Relaxed structures: Al0.125Ga0.875As/GaAs0.125P0.875 on GaAs(001)

Each layer is strained to the substrate's lattice, and an alloy is one quasirandom cell.

A superlattice of the two layers (Al4As28Ga44P20), relaxed in r2SCAN:
96
Lattice="7.9917 0 0 0 7.9917 0 0 0 32.8353" pbc="T T T"
Ga 4.008 4.042 0.749
Ga 7.981 4 0.712
Ga 3.995 7.944 0.734
Al -0.001 7.985 0.69
As 1.99 4.004 2.13
As 1.986 7.982 2.123
As 6.006 7.983 2.124
As 6.003 4.001 2.15
Ga 1.999 1.995 3.533
Al 5.993 1.99 3.536
Ga 1.99 5.994 3.546
Ga 6.003 5.998 3.55
As 0 1.995 4.947
As 3.996 1.996 4.945
As 3.995 5.994 4.949
As 0.002 5.996 4.966
Ga 0.003 0.003 6.368
Ga 3.994 0 6.362
Ga 0.002 3.992 6.365
Ga 3.994 3.995 6.359
As 2 0 7.775
As 5.993 0.001 7.774
As 2 3.995 7.773
As 5.992 3.994 7.772
Ga 1.999 1.999 9.183
Ga 5.993 1.999 9.185
Ga 1.998 5.993 9.181
Ga 5.994 5.992 9.183
As 0.002 1.994 10.597
As 3.994 1.997 10.595
As 0.003 5.997 10.595
As 3.993 5.996 10.594
Ga 3.994 0 12.01
Ga 0.004 3.997 12
Ga 3.991 3.997 12
Al -0.001 7.99 12.01
As 1.997 0.003 13.425
As 5.993 0.003 13.421
As 1.999 3.994 13.422
As 5.992 3.992 13.4
Ga 2 1.999 14.845
Al 5.991 2.009 14.822
Ga 2.004 5.994 14.833
Ga 5.987 5.982 14.813
As 4.007 2.011 16.246
As 7.98 2.009 16.239
As 4.005 5.985 16.243
As 7.982 5.984 16.219
Ga 4.043 0.001 17.639
Ga 7.945 7.981 17.619
Ga 3.998 3.998 17.678
Ga 7.989 4.008 17.658
P 1.988 4.007 18.982
P 6.003 4.005 18.984
As 1.989 7.983 18.978
P 6.004 7.984 18.985
Ga 1.949 2.043 20.313
Ga 6.04 2.001 20.284
Ga 5.998 5.991 20.32
Ga 1.994 5.951 20.351
As 4 2.005 21.646
P 4.002 5.987 21.648
P 7.985 2.006 21.653
P 7.986 5.987 21.653
Ga 4.002 4.04 23.003
Ga 7.985 3.999 22.974
Ga 3.995 7.948 22.992
Ga 0.001 7.989 22.963
P 1.992 4.004 24.294
P 5.999 4.003 24.292
P 1.993 7.985 24.292
P 5.999 7.985 24.29
Ga 1.999 1.997 25.601
Ga 5.993 2.004 25.591
Ga 1.992 5.995 25.612
Ga 6 5.988 25.601
P 4.003 2.003 26.91
P 7.984 2.004 26.909
P 4.004 5.989 26.913
P 7.984 5.989 26.91
Ga 4.041 0.001 28.21
Ga 3.999 3.995 28.239
Ga 7.988 4.003 28.229
Ga 7.948 7.985 28.199
P 1.991 4.003 29.547
P 6 4.001 29.55
As 1.992 7.986 29.557
P 6.002 7.986 29.556
Ga 1.952 2.048 30.886
Ga 6.039 2.003 30.851
Ga 1.997 5.945 30.919
Ga 5.996 5.988 30.885
As 4.004 2.006 32.224
P 7.983 2.008 32.225
P 4.004 5.983 32.219
P 7.986 5.982 32.22
